Relaxed surfaces of CuO2Li3F2 (C2/m)

Miller indices refer to the conventional cell with roughly a = 5.2 Å, b = 2.8 Å, c = 9.2 Å, beta = 96.0°. A slab's termination, or an adsorbate's site, needn't be the most stable one. Unless it was free, the lattice is the bulk crystal's, which may come from another functional.

A (101) slab (5 Cu, 10 F, 15 Li and 10 O atoms), relaxed in r2SCAN+rVV10:
40
Lattice="2.7183 0 0 0 11.0371 0 0 0 24.0424" pbc="T T F"
O 0 10.808 6.99
Cu 1.359 9.616 7.256
Li 1.359 1.387 7.432
F 0 2.772 7.57
O 0 8.425 7.603
Li 1.359 4.151 7.743
F 0 5.552 7.74
Li 1.359 6.88 7.762
O 1.359 1.12 9.398
Li 0 2.734 9.666
F 1.359 4.122 9.729
Li 0 8.305 9.731
Cu 0 10.977 9.717
Li 0 5.525 9.821
F 1.359 6.956 9.809
O 1.359 9.801 10.07
O 0 2.573 11.681
Li 1.359 4.169 11.922
F 0 5.534 11.863
Cu 1.359 1.396 12.021
Li 1.359 6.914 12.021
Li 1.359 9.66 12.121
F 0 8.294 12.179
O 0 0.218 12.362
O 1.359 4.028 13.972
F 1.359 6.872 14.234
Li 0 8.303 14.222
Cu 0 2.851 14.326
Li 0 5.524 14.311
F 1.359 9.707 14.314
Li 0 0.058 14.376
O 1.359 1.671 14.645
Li 1.359 6.949 16.28
F 0 8.277 16.302
Li 1.359 9.677 16.299
O 0 5.403 16.44
F 0 0.019 16.473
Li 1.359 1.405 16.61
Cu 1.359 4.212 16.786
O 0 3.021 17.052
